Relaxed structures from a DFT study of these cases:
- a 2-atom Mo cluster on Ta(110)
- a single Mo adatom on Ta(110)
- a 3-atom Mo cluster on Ta(110)
- a 4-atom Mo cluster on Ta(110)
- a 5-atom Mo cluster on Ta(110)
- a 6-atom Mo cluster on Ta(110)

They can include metastable forms and reference structures, such as a clean host or a free molecule. Learned potentials proposed many of the starting structures, and made any amorphous part.

A slab (Mo3Ta96), relaxed in PBEsol with the first 48 atoms held:
99
Lattice="11.3674 -8.038 0 7.5783 10.7173 0 0 0 25.4016" pbc="T T F"
Ta 7.579 -5.358 1.992
Ta 10.42 -5.358 1.992
Ta 3.789 -2.68 1.992
Ta 6.631 -2.68 1.992
Ta 9.473 -2.68 1.992
Ta 12.314 -2.68 1.992
Ta 0 0 1.992
Ta 2.842 0 1.992
Ta 5.684 0 1.992
Ta 8.526 0 1.992
Ta 11.367 0 1.992
Ta 14.209 0 1.992
Ta 1.895 2.68 1.992
Ta 4.737 2.68 1.992
Ta 7.579 2.68 1.992
Ta 10.42 2.68 1.992
Ta 13.262 2.68 1.992
Ta 16.104 2.68 1.992
Ta 3.789 5.358 1.992
Ta 6.631 5.358 1.992
Ta 9.473 5.358 1.992
Ta 12.314 5.358 1.992
Ta 5.684 8.038 1.992
Ta 8.526 8.038 1.992
Ta 9.473 -6.698 4.312
Ta 5.684 -4.019 4.312
Ta 8.526 -4.019 4.312
Ta 11.367 -4.019 4.312
Ta 1.895 -1.34 4.312
Ta 4.737 -1.34 4.312
Ta 7.579 -1.34 4.312
Ta 10.42 -1.34 4.312
Ta 13.262 -1.34 4.312
Ta 0.947 1.34 4.312
Ta 3.789 1.34 4.312
Ta 6.631 1.34 4.312
Ta 9.473 1.34 4.312
Ta 12.314 1.34 4.312
Ta 15.156 1.34 4.312
Ta 2.842 4.019 4.312
Ta 5.684 4.019 4.312
Ta 8.526 4.019 4.312
Ta 11.367 4.019 4.312
Ta 14.209 4.019 4.312
Ta 4.737 6.698 4.312
Ta 7.579 6.698 4.312
Ta 10.42 6.698 4.312
Ta 6.631 9.378 4.312
Ta 8.504 -0.02 6.54
Ta 10.43 2.707 6.538
Ta 7.577 -5.359 6.614
Ta 10.421 -5.356 6.615
Ta 3.799 -2.686 6.627
Ta 6.634 -2.686 6.617
Ta 9.484 -2.689 6.635
Ta 12.322 -2.689 6.642
Ta 15.149 -2.673 6.637
Ta -0.001 0 6.602
Ta 2.844 -0.006 6.61
Ta 5.674 0.015 6.623
Ta 11.388 -0.014 6.564
Ta 14.219 -0.004 6.641
Ta 17.049 0 6.621
Ta 1.894 2.681 6.621
Ta 4.728 2.68 6.645
Ta 7.541 2.706 6.638
Ta 13.272 2.672 6.638
Ta 16.101 2.678 6.615
Ta 6.628 5.367 6.647
Ta 9.456 5.365 6.623
Ta 12.323 5.36 6.615
Ta 8.532 8.039 6.611
Ta 9.43 1.367 8.682
Ta 9.468 -6.695 8.842
Ta 1.919 -1.356 8.846
Ta 0.934 1.32 8.834
Ta 6.643 9.397 8.834
Ta 8.541 -4.059 8.873
Ta 11.402 -4.059 8.865
Ta 5.695 -4.027 8.854
Ta 7.582 -1.357 8.874
Ta 13.29 -1.359 8.888
Ta 4.735 -1.306 8.854
Ta 10.411 -1.314 8.917
Ta 3.741 1.333 8.864
Ta 12.28 1.338 8.919
Ta 15.2 1.32 8.864
Ta 6.555 1.366 8.922
Ta 2.84 4.012 8.871
Ta 11.387 4.023 8.87
Ta 14.253 4.016 8.874
Ta 5.625 4.06 8.883
Ta 8.479 4.083 8.924
Ta 4.743 6.704 8.872
Ta 10.387 6.691 8.856
Ta 7.567 6.75 8.865
Mo 8.633 0.239 10.726
Mo 10.2 2.524 10.707
Mo 11.101 0.177 10.89

A slab (Mo4Ta96), relaxed in r2SCAN+rVV10 with the first 48 atoms held:
100
Lattice="11.4114 -8.0691 0 7.6076 10.7588 0 0 0 25.5" pbc="T T F"
Ta 7.608 -5.379 2
Ta 10.46 -5.379 2
Ta 3.804 -2.69 2
Ta 6.657 -2.69 2
Ta 9.51 -2.69 2
Ta 12.362 -2.69 2
Ta 0 0 2
Ta 2.853 0 2
Ta 5.706 0 2
Ta 8.559 0 2
Ta 11.411 0 2
Ta 14.264 0 2
Ta 1.902 2.69 2
Ta 4.755 2.69 2
Ta 7.608 2.69 2
Ta 10.46 2.69 2
Ta 13.313 2.69 2
Ta 16.166 2.69 2
Ta 3.804 5.379 2
Ta 6.657 5.379 2
Ta 9.51 5.379 2
Ta 12.362 5.379 2
Ta 5.706 8.069 2
Ta 8.559 8.069 2
Ta 9.51 -6.724 4.329
Ta 5.706 -4.035 4.329
Ta 8.559 -4.035 4.329
Ta 11.411 -4.035 4.329
Ta 1.902 -1.345 4.329
Ta 4.755 -1.345 4.329
Ta 7.608 -1.345 4.329
Ta 10.46 -1.345 4.329
Ta 13.313 -1.345 4.329
Ta 0.951 1.345 4.329
Ta 3.804 1.345 4.329
Ta 6.657 1.345 4.329
Ta 9.51 1.345 4.329
Ta 12.362 1.345 4.329
Ta 15.215 1.345 4.329
Ta 2.853 4.035 4.329
Ta 5.706 4.035 4.329
Ta 8.559 4.035 4.329
Ta 11.411 4.035 4.329
Ta 14.264 4.035 4.329
Ta 4.755 6.724 4.329
Ta 7.608 6.724 4.329
Ta 10.46 6.724 4.329
Ta 6.657 9.414 4.329
Ta 7.61 -5.379 6.639
Ta 10.462 -5.381 6.641
Ta 3.804 -2.688 6.639
Ta 6.657 -2.69 6.628
Ta 9.51 -2.692 6.639
Ta 0.006 0.008 6.637
Ta 2.851 0.002 6.641
Ta 5.704 -0.001 6.639
Ta 8.557 -0.003 6.647
Ta 14.24 0.017 6.608
Ta 1.896 2.682 6.637
Ta 3.798 5.37 6.583
Ta 6.681 5.362 6.609
Ta 12.365 5.382 6.647
Ta 5.712 8.078 6.583
Ta 12.347 -2.682 6.658
Ta 11.396 0.006 6.661
Ta 4.768 2.678 6.658
Ta 7.618 2.677 6.662
Ta 10.461 2.69 6.67
Ta 13.303 2.702 6.662
Ta 16.154 2.702 6.658
Ta 9.525 5.373 6.662
Ta 8.574 8.061 6.658
Ta 4.755 6.724 8.772
Ta 9.491 -6.7 8.91
Ta 5.719 -4.016 8.874
Ta 8.578 -4.048 8.887
Ta 11.382 -4.025 8.91
Ta 1.932 -1.354 8.909
Ta 7.595 -1.363 8.874
Ta 4.736 -1.332 8.887
Ta 10.407 -1.334 8.906
Ta 0.951 1.345 8.894
Ta 3.823 1.32 8.91
Ta 6.685 1.297 8.906
Ta 9.491 1.319 8.93
Ta 12.303 1.387 8.91
Ta 2.838 4.012 8.867
Ta 8.619 3.992 8.91
Ta 11.43 4.06 8.929
Ta 14.236 4.082 8.906
Ta 10.514 6.713 8.906
Ta 6.673 9.436 8.867
Ta 13.306 -1.316 8.955
Ta 15.186 1.343 8.955
Ta 5.736 4.037 8.956
Ta 7.614 6.695 8.956
Mo 17.002 -0.153 10.863
Mo 3.916 5.534 10.863
Mo 14.495 -0.162 10.956
Mo 6.424 5.543 10.957

A slab (Mo4Ta96), relaxed in r2SCAN+rVV10 with the first 48 atoms held:
100
Lattice="11.4114 -8.0691 0 7.6076 10.7588 0 0 0 25.5" pbc="T T F"
Ta 7.608 -5.379 2
Ta 10.46 -5.379 2
Ta 3.804 -2.69 2
Ta 6.657 -2.69 2
Ta 9.51 -2.69 2
Ta 12.362 -2.69 2
Ta 0 0 2
Ta 2.853 0 2
Ta 5.706 0 2
Ta 8.559 0 2
Ta 11.411 0 2
Ta 14.264 0 2
Ta 1.902 2.69 2
Ta 4.755 2.69 2
Ta 7.608 2.69 2
Ta 10.46 2.69 2
Ta 13.313 2.69 2
Ta 16.166 2.69 2
Ta 3.804 5.379 2
Ta 6.657 5.379 2
Ta 9.51 5.379 2
Ta 12.362 5.379 2
Ta 5.706 8.069 2
Ta 8.559 8.069 2
Ta 9.51 -6.724 4.329
Ta 5.706 -4.035 4.329
Ta 8.559 -4.035 4.329
Ta 11.411 -4.035 4.329
Ta 1.902 -1.345 4.329
Ta 4.755 -1.345 4.329
Ta 7.608 -1.345 4.329
Ta 10.46 -1.345 4.329
Ta 13.313 -1.345 4.329
Ta 0.951 1.345 4.329
Ta 3.804 1.345 4.329
Ta 6.657 1.345 4.329
Ta 9.51 1.345 4.329
Ta 12.362 1.345 4.329
Ta 15.215 1.345 4.329
Ta 2.853 4.035 4.329
Ta 5.706 4.035 4.329
Ta 8.559 4.035 4.329
Ta 11.411 4.035 4.329
Ta 14.264 4.035 4.329
Ta 4.755 6.724 4.329
Ta 7.608 6.724 4.329
Ta 10.46 6.724 4.329
Ta 6.657 9.414 4.329
Ta 7.614 -5.384 6.649
Ta 10.464 -5.381 6.641
Ta 6.65 -2.705 6.636
Ta 9.512 -2.719 6.634
Ta -0.001 0 6.627
Ta 2.854 0.001 6.635
Ta 8.535 -0.024 6.589
Ta 11.42 -0.006 6.598
Ta 1.904 2.692 6.645
Ta 7.595 2.699 6.645
Ta 10.475 2.72 6.589
Ta 13.342 2.698 6.634
Ta 16.169 2.686 6.641
Ta 12.375 5.391 6.636
Ta 5.704 8.067 6.645
Ta 8.558 8.068 6.635
Ta 3.803 -2.689 6.65
Ta 12.361 -2.703 6.677
Ta 15.213 -2.688 6.669
Ta 5.696 0.012 6.652
Ta 14.276 0.006 6.677
Ta 4.754 2.689 6.669
Ta 6.658 5.381 6.669
Ta 9.495 5.384 6.652
Ta 9.523 1.335 8.758
Ta 9.499 -6.717 8.885
Ta 8.6 -4.066 8.917
Ta 11.449 -4.087 8.933
Ta 5.704 -4.033 8.888
Ta 1.923 -1.359 8.878
Ta 7.536 -1.396 8.885
Ta 10.455 -1.402 8.948
Ta 13.369 -1.384 8.95
Ta 4.731 -1.307 8.911
Ta 0.937 1.323 8.872
Ta 3.77 1.334 8.9
Ta 15.277 1.327 8.933
Ta 6.63 1.376 8.937
Ta 12.414 1.369 8.948
Ta 2.868 4 8.909
Ta 8.52 4.049 8.937
Ta 14.307 4.006 8.917
Ta 5.658 4.068 8.934
Ta 11.436 4.119 8.885
Ta 4.792 6.722 8.909
Ta 10.417 6.735 8.911
Ta 7.607 6.76 8.9
Ta 6.673 9.434 8.872
Mo 8.862 -0.045 10.765
Mo 10.604 2.419 10.765
Mo 11.741 -0.233 10.946
Mo 10.311 0.778 12.413

A slab (Mo4Ta96), relaxed in r2SCAN+rVV10 with the first 48 atoms held:
100
Lattice="11.4114 -8.0691 0 7.6076 10.7588 0 0 0 25.5" pbc="T T F"
Ta 7.608 -5.379 2
Ta 10.46 -5.379 2
Ta 3.804 -2.69 2
Ta 6.657 -2.69 2
Ta 9.51 -2.69 2
Ta 12.362 -2.69 2
Ta 0 0 2
Ta 2.853 0 2
Ta 5.706 0 2
Ta 8.559 0 2
Ta 11.411 0 2
Ta 14.264 0 2
Ta 1.902 2.69 2
Ta 4.755 2.69 2
Ta 7.608 2.69 2
Ta 10.46 2.69 2
Ta 13.313 2.69 2
Ta 16.166 2.69 2
Ta 3.804 5.379 2
Ta 6.657 5.379 2
Ta 9.51 5.379 2
Ta 12.362 5.379 2
Ta 5.706 8.069 2
Ta 8.559 8.069 2
Ta 9.51 -6.724 4.329
Ta 5.706 -4.035 4.329
Ta 8.559 -4.035 4.329
Ta 11.411 -4.035 4.329
Ta 1.902 -1.345 4.329
Ta 4.755 -1.345 4.329
Ta 7.608 -1.345 4.329
Ta 10.46 -1.345 4.329
Ta 13.313 -1.345 4.329
Ta 0.951 1.345 4.329
Ta 3.804 1.345 4.329
Ta 6.657 1.345 4.329
Ta 9.51 1.345 4.329
Ta 12.362 1.345 4.329
Ta 15.215 1.345 4.329
Ta 2.853 4.035 4.329
Ta 5.706 4.035 4.329
Ta 8.559 4.035 4.329
Ta 11.411 4.035 4.329
Ta 14.264 4.035 4.329
Ta 4.755 6.724 4.329
Ta 7.608 6.724 4.329
Ta 10.46 6.724 4.329
Ta 6.657 9.414 4.329
Ta 10.436 -5.404 6.59
Ta 3.806 -2.688 6.645
Ta 9.497 -2.681 6.644
Ta 12.377 -2.659 6.59
Ta 14.276 0.013 6.636
Ta 1.912 2.683 6.597
Ta 7.606 2.687 6.645
Ta 10.46 2.688 6.635
Ta 13.313 2.69 6.649
Ta 16.158 2.674 6.636
Ta 3.833 5.388 6.633
Ta 6.659 5.376 6.641
Ta 9.509 5.38 6.627
Ta 12.364 5.381 6.635
Ta 5.712 8.065 6.647
Ta 8.562 8.068 6.641
Ta 7.609 10.729 6.633
Ta 7.598 -5.368 6.652
Ta 6.657 -2.691 6.669
Ta 2.852 -0.014 6.676
Ta 5.704 0.001 6.669
Ta 8.56 0 6.669
Ta 11.397 0.005 6.652
Ta 4.768 2.695 6.677
Ta 11.427 -4.045 8.762
Ta 8.534 -4.004 8.937
Ta 4.769 -1.381 8.908
Ta 7.562 -1.313 8.935
Ta 10.423 -1.332 8.937
Ta 13.337 -1.258 8.884
Ta 0.944 1.285 8.945
Ta 3.86 1.305 8.948
Ta 6.696 1.343 8.908
Ta 15.211 1.347 8.888
Ta 9.509 1.38 8.9
Ta 12.321 1.357 8.912
Ta 5.769 4.018 8.933
Ta 11.431 4.021 8.877
Ta 17.044 3.982 8.884
Ta 2.906 4.061 8.946
Ta 8.574 4.055 8.873
Ta 14.239 4.07 8.912
Ta 4.798 6.696 8.916
Ta 7.598 6.731 8.885
Ta 10.447 6.703 8.873
Ta 13.28 6.713 8.9
Ta 6.697 9.382 8.916
Ta 9.546 9.361 8.934
Mo 10.768 -5.429 10.768
Mo 12.514 -2.963 10.768
Mo 2.237 2.452 10.941
Mo 12.221 -4.607 12.411

A slab (Mo4Ta96), relaxed in RPBE with the first 48 atoms held:
100
Lattice="11.5673 -8.1793 0 7.7115 10.9058 0 0 0 25.8483" pbc="T T F"
Ta 7.712 -5.453 2.027
Ta 10.603 -5.452 2.027
Ta 3.856 -2.727 2.027
Ta 6.748 -2.727 2.027
Ta 9.64 -2.727 2.027
Ta 12.531 -2.727 2.027
Ta 0 0 2.027
Ta 2.892 0 2.027
Ta 5.784 0 2.027
Ta 8.676 0 2.027
Ta 11.567 0 2.027
Ta 14.459 0 2.027
Ta 1.928 2.727 2.027
Ta 4.82 2.727 2.027
Ta 7.712 2.727 2.027
Ta 10.603 2.727 2.027
Ta 13.495 2.727 2.027
Ta 16.387 2.727 2.027
Ta 3.856 5.452 2.027
Ta 6.748 5.452 2.027
Ta 9.64 5.452 2.027
Ta 12.531 5.452 2.027
Ta 5.784 8.179 2.027
Ta 8.676 8.179 2.027
Ta 9.64 -6.816 4.388
Ta 5.784 -4.09 4.388
Ta 8.676 -4.09 4.388
Ta 11.567 -4.09 4.388
Ta 1.928 -1.363 4.388
Ta 4.82 -1.363 4.388
Ta 7.712 -1.363 4.388
Ta 10.603 -1.363 4.388
Ta 13.495 -1.363 4.388
Ta 0.964 1.363 4.388
Ta 3.856 1.363 4.388
Ta 6.748 1.363 4.388
Ta 9.64 1.363 4.388
Ta 12.531 1.363 4.388
Ta 15.423 1.363 4.388
Ta 2.892 4.09 4.388
Ta 5.784 4.09 4.388
Ta 8.676 4.09 4.388
Ta 11.567 4.09 4.388
Ta 14.459 4.09 4.388
Ta 4.82 6.816 4.388
Ta 7.712 6.816 4.388
Ta 10.603 6.816 4.388
Ta 6.748 9.542 4.388
Ta 7.713 -5.453 6.733
Ta 10.605 -5.454 6.734
Ta 3.855 -2.725 6.733
Ta 6.748 -2.727 6.722
Ta 9.64 -2.728 6.733
Ta 12.517 -2.72 6.749
Ta 0.006 0.008 6.729
Ta 2.89 0.001 6.733
Ta 5.782 0 6.733
Ta 8.673 -0.003 6.74
Ta 14.439 0.014 6.706
Ta 1.922 2.718 6.729
Ta 4.831 2.715 6.748
Ta 16.376 2.738 6.749
Ta 3.849 5.444 6.675
Ta 6.768 5.439 6.705
Ta 12.533 5.456 6.74
Ta 5.79 8.189 6.675
Ta 8.69 8.173 6.749
Ta 11.556 0.006 6.756
Ta 7.721 2.717 6.756
Ta 10.603 2.727 6.765
Ta 13.486 2.736 6.756
Ta 9.651 5.447 6.756
Ta 4.82 6.816 8.906
Ta 9.622 -6.794 9.014
Ta 5.794 -4.075 8.987
Ta 8.691 -4.1 8.997
Ta 11.541 -4.08 9.013
Ta 1.954 -1.372 9.014
Ta 4.805 -1.353 8.997
Ta 7.701 -1.378 8.987
Ta 10.558 -1.351 9.011
Ta 3.873 1.341 9.014
Ta 6.774 1.323 9.011
Ta 9.627 1.345 9.033
Ta 0.964 1.364 9.002
Ta 12.482 1.398 9.028
Ta 2.882 4.075 8.993
Ta 8.725 4.055 9.028
Ta 11.58 4.108 9.034
Ta 14.433 4.13 9.012
Ta 10.649 6.805 9.011
Ta 6.758 9.557 8.993
Ta 13.5 -1.336 9.083
Ta 15.399 1.35 9.082
Ta 5.808 4.102 9.082
Ta 7.707 6.788 9.082
Mo 3.973 5.614 11.025
Mo 5.67 8.016 11.025
Mo 14.71 -0.174 11.12
Mo 6.499 5.625 11.119

A slab (Mo4Ta96), relaxed in PBEsol with the first 48 atoms held:
100
Lattice="11.3674 -8.038 0 7.5783 10.7173 0 0 0 25.4016" pbc="T T F"
Ta 7.579 -5.358 1.992
Ta 10.42 -5.358 1.992
Ta 3.789 -2.68 1.992
Ta 6.631 -2.68 1.992
Ta 9.473 -2.68 1.992
Ta 12.314 -2.68 1.992
Ta 0 0 1.992
Ta 2.842 0 1.992
Ta 5.684 0 1.992
Ta 8.526 0 1.992
Ta 11.367 0 1.992
Ta 14.209 0 1.992
Ta 1.895 2.68 1.992
Ta 4.737 2.68 1.992
Ta 7.579 2.68 1.992
Ta 10.42 2.68 1.992
Ta 13.262 2.68 1.992
Ta 16.104 2.68 1.992
Ta 3.789 5.358 1.992
Ta 6.631 5.358 1.992
Ta 9.473 5.358 1.992
Ta 12.314 5.358 1.992
Ta 5.684 8.038 1.992
Ta 8.526 8.038 1.992
Ta 9.473 -6.698 4.312
Ta 5.684 -4.019 4.312
Ta 8.526 -4.019 4.312
Ta 11.367 -4.019 4.312
Ta 1.895 -1.34 4.312
Ta 4.737 -1.34 4.312
Ta 7.579 -1.34 4.312
Ta 10.42 -1.34 4.312
Ta 13.262 -1.34 4.312
Ta 0.947 1.34 4.312
Ta 3.789 1.34 4.312
Ta 6.631 1.34 4.312
Ta 9.473 1.34 4.312
Ta 12.314 1.34 4.312
Ta 15.156 1.34 4.312
Ta 2.842 4.019 4.312
Ta 5.684 4.019 4.312
Ta 8.526 4.019 4.312
Ta 11.367 4.019 4.312
Ta 14.209 4.019 4.312
Ta 4.737 6.698 4.312
Ta 7.579 6.698 4.312
Ta 10.42 6.698 4.312
Ta 6.631 9.378 4.312
Ta 7.579 -5.359 6.614
Ta 10.423 -5.36 6.613
Ta 3.789 -2.679 6.614
Ta 6.631 -2.679 6.606
Ta 9.473 -2.68 6.614
Ta 12.299 -2.67 6.63
Ta 0.004 0.007 6.612
Ta 2.839 0.002 6.612
Ta 5.683 0 6.614
Ta 8.524 -0.002 6.621
Ta 11.354 0.008 6.639
Ta 14.185 0.017 6.586
Ta 1.89 2.673 6.612
Ta 4.751 2.667 6.63
Ta 7.59 2.67 6.639
Ta 10.42 2.68 6.646
Ta 13.25 2.689 6.639
Ta 16.09 2.691 6.63
Ta 3.783 5.349 6.556
Ta 6.655 5.342 6.586
Ta 9.486 5.351 6.639
Ta 12.316 5.361 6.622
Ta 5.69 8.048 6.556
Ta 8.541 8.029 6.63
Ta 4.737 6.699 8.732
Ta 5.694 -4.005 8.838
Ta 8.541 -4.03 8.844
Ta 7.568 -1.354 8.838
Ta 4.721 -1.329 8.844
Ta 2.826 3.997 8.841
Ta 6.646 9.4 8.841
Ta 9.456 -6.677 8.865
Ta 11.342 -4.01 8.865
Ta 1.92 -1.349 8.865
Ta 10.372 -1.326 8.863
Ta 13.259 -1.316 8.921
Ta 0.947 1.34 8.856
Ta 3.806 1.318 8.865
Ta 6.66 1.298 8.863
Ta 9.462 1.323 8.884
Ta 15.133 1.336 8.921
Ta 12.265 1.375 8.883
Ta 5.707 4.023 8.92
Ta 8.575 3.984 8.883
Ta 11.379 4.035 8.885
Ta 14.18 4.061 8.864
Ta 7.582 6.675 8.921
Ta 10.468 6.685 8.863
Mo 3.902 5.514 10.823
Mo 5.574 7.88 10.824
Mo 14.451 -0.167 10.919
Mo 6.391 5.525 10.919

A slab (Mo4Ta96), relaxed in RPBE with the first 48 atoms held:
100
Lattice="11.5673 -8.1793 0 7.7115 10.9058 0 0 0 25.8483" pbc="T T F"
Ta 7.712 -5.453 2.027
Ta 10.603 -5.452 2.027
Ta 3.856 -2.727 2.027
Ta 6.748 -2.727 2.027
Ta 9.64 -2.727 2.027
Ta 12.531 -2.727 2.027
Ta 0 0 2.027
Ta 2.892 0 2.027
Ta 5.784 0 2.027
Ta 8.676 0 2.027
Ta 11.567 0 2.027
Ta 14.459 0 2.027
Ta 1.928 2.727 2.027
Ta 4.82 2.727 2.027
Ta 7.712 2.727 2.027
Ta 10.603 2.727 2.027
Ta 13.495 2.727 2.027
Ta 16.387 2.727 2.027
Ta 3.856 5.452 2.027
Ta 6.748 5.452 2.027
Ta 9.64 5.452 2.027
Ta 12.531 5.452 2.027
Ta 5.784 8.179 2.027
Ta 8.676 8.179 2.027
Ta 9.64 -6.816 4.388
Ta 5.784 -4.09 4.388
Ta 8.676 -4.09 4.388
Ta 11.567 -4.09 4.388
Ta 1.928 -1.363 4.388
Ta 4.82 -1.363 4.388
Ta 7.712 -1.363 4.388
Ta 10.603 -1.363 4.388
Ta 13.495 -1.363 4.388
Ta 0.964 1.363 4.388
Ta 3.856 1.363 4.388
Ta 6.748 1.363 4.388
Ta 9.64 1.363 4.388
Ta 12.531 1.363 4.388
Ta 15.423 1.363 4.388
Ta 2.892 4.09 4.388
Ta 5.784 4.09 4.388
Ta 8.676 4.09 4.388
Ta 11.567 4.09 4.388
Ta 14.459 4.09 4.388
Ta 4.82 6.816 4.388
Ta 7.712 6.816 4.388
Ta 10.603 6.816 4.388
Ta 6.748 9.542 4.388
Ta 7.719 -5.458 6.737
Ta 10.607 -5.454 6.734
Ta 9.644 -2.753 6.727
Ta 3.855 -2.726 6.739
Ta 6.742 -2.74 6.73
Ta 0 0 6.72
Ta 2.894 0 6.727
Ta 5.775 0.011 6.743
Ta 8.651 -0.026 6.68
Ta 11.571 -0.002 6.696
Ta 1.929 2.729 6.736
Ta 7.702 2.733 6.741
Ta 13.521 2.731 6.727
Ta 16.389 2.723 6.734
Ta 10.62 2.758 6.681
Ta 9.627 5.457 6.743
Ta 12.543 5.463 6.731
Ta 5.782 8.177 6.736
Ta 8.676 8.177 6.727
Ta 12.529 -2.737 6.767
Ta 15.421 -2.725 6.759
Ta 14.468 0.006 6.767
Ta 4.821 2.725 6.758
Ta 6.75 5.452 6.758
Ta 9.647 1.358 8.889
Ta 9.634 -6.812 8.994
Ta 5.782 -4.089 8.997
Ta 8.718 -4.12 9.017
Ta 11.605 -4.135 9.038
Ta 1.943 -1.374 8.987
Ta 7.644 -1.416 9.005
Ta 4.796 -1.334 9.016
Ta 0.953 1.343 8.983
Ta 15.478 1.343 9.038
Ta 3.828 1.352 9.007
Ta 6.725 1.384 9.048
Ta 2.908 4.056 9.015
Ta 5.746 4.116 9.038
Ta 8.648 4.104 9.048
Ta 14.502 4.06 9.017
Ta 11.594 4.171 9.005
Ta 4.856 6.812 9.015
Ta 7.713 6.846 9.007
Ta 10.568 6.829 9.016
Ta 6.763 9.559 8.983
Ta 10.598 -1.411 9.082
Ta 13.547 -1.4 9.061
Ta 12.574 1.384 9.082
Mo 9.009 -0.043 10.932
Mo 10.755 2.426 10.933
Mo 11.915 -0.246 11.112
Mo 10.475 0.772 12.61

A slab (Mo4Ta96), relaxed in PBEsol with the first 48 atoms held:
100
Lattice="11.3674 -8.038 0 7.5783 10.7173 0 0 0 25.4016" pbc="T T F"
Ta 7.579 -5.358 1.992
Ta 10.42 -5.358 1.992
Ta 3.789 -2.68 1.992
Ta 6.631 -2.68 1.992
Ta 9.473 -2.68 1.992
Ta 12.314 -2.68 1.992
Ta 0 0 1.992
Ta 2.842 0 1.992
Ta 5.684 0 1.992
Ta 8.526 0 1.992
Ta 11.367 0 1.992
Ta 14.209 0 1.992
Ta 1.895 2.68 1.992
Ta 4.737 2.68 1.992
Ta 7.579 2.68 1.992
Ta 10.42 2.68 1.992
Ta 13.262 2.68 1.992
Ta 16.104 2.68 1.992
Ta 3.789 5.358 1.992
Ta 6.631 5.358 1.992
Ta 9.473 5.358 1.992
Ta 12.314 5.358 1.992
Ta 5.684 8.038 1.992
Ta 8.526 8.038 1.992
Ta 9.473 -6.698 4.312
Ta 5.684 -4.019 4.312
Ta 8.526 -4.019 4.312
Ta 11.367 -4.019 4.312
Ta 1.895 -1.34 4.312
Ta 4.737 -1.34 4.312
Ta 7.579 -1.34 4.312
Ta 10.42 -1.34 4.312
Ta 13.262 -1.34 4.312
Ta 0.947 1.34 4.312
Ta 3.789 1.34 4.312
Ta 6.631 1.34 4.312
Ta 9.473 1.34 4.312
Ta 12.314 1.34 4.312
Ta 15.156 1.34 4.312
Ta 2.842 4.019 4.312
Ta 5.684 4.019 4.312
Ta 8.526 4.019 4.312
Ta 11.367 4.019 4.312
Ta 14.209 4.019 4.312
Ta 4.737 6.698 4.312
Ta 7.579 6.698 4.312
Ta 10.42 6.698 4.312
Ta 6.631 9.378 4.312
Ta 7.586 -5.364 6.615
Ta 10.425 -5.361 6.614
Ta 3.79 -2.68 6.619
Ta 6.626 -2.694 6.611
Ta 9.48 -2.708 6.607
Ta 15.154 -2.678 6.643
Ta 0 0 6.601
Ta 2.844 0 6.608
Ta 5.677 0.013 6.625
Ta 8.502 -0.024 6.561
Ta 11.379 -0.008 6.574
Ta 1.898 2.683 6.618
Ta 4.738 2.678 6.64
Ta 7.565 2.689 6.624
Ta 10.435 2.71 6.561
Ta 13.291 2.682 6.607
Ta 16.107 2.675 6.613
Ta 6.633 5.358 6.64
Ta 9.458 5.361 6.625
Ta 12.327 5.368 6.611
Ta 5.681 8.034 6.618
Ta 8.527 8.036 6.608
Ta 12.315 -2.691 6.651
Ta 14.22 0.003 6.651
Ta 9.485 1.332 8.713
Ta 9.471 -6.697 8.842
Ta 5.685 -4.019 8.847
Ta 1.91 -1.35 8.838
Ta 0.941 1.323 8.834
Ta 6.644 9.389 8.834
Ta 8.566 -4.051 8.865
Ta 11.407 -4.068 8.889
Ta 7.508 -1.393 8.855
Ta 10.418 -1.395 8.915
Ta 13.319 -1.38 8.919
Ta 4.71 -1.306 8.861
Ta 3.762 1.331 8.857
Ta 15.216 1.319 8.889
Ta 6.609 1.362 8.902
Ta 12.366 1.36 8.916
Ta 2.861 3.989 8.87
Ta 5.649 4.043 8.887
Ta 8.497 4.033 8.902
Ta 14.254 3.992 8.865
Ta 11.394 4.103 8.855
Ta 4.772 6.69 8.87
Ta 7.577 6.727 8.857
Ta 10.38 6.712 8.861
Mo 8.841 -0.044 10.72
Mo 10.567 2.397 10.721
Mo 11.702 -0.237 10.903
Mo 10.275 0.773 12.377
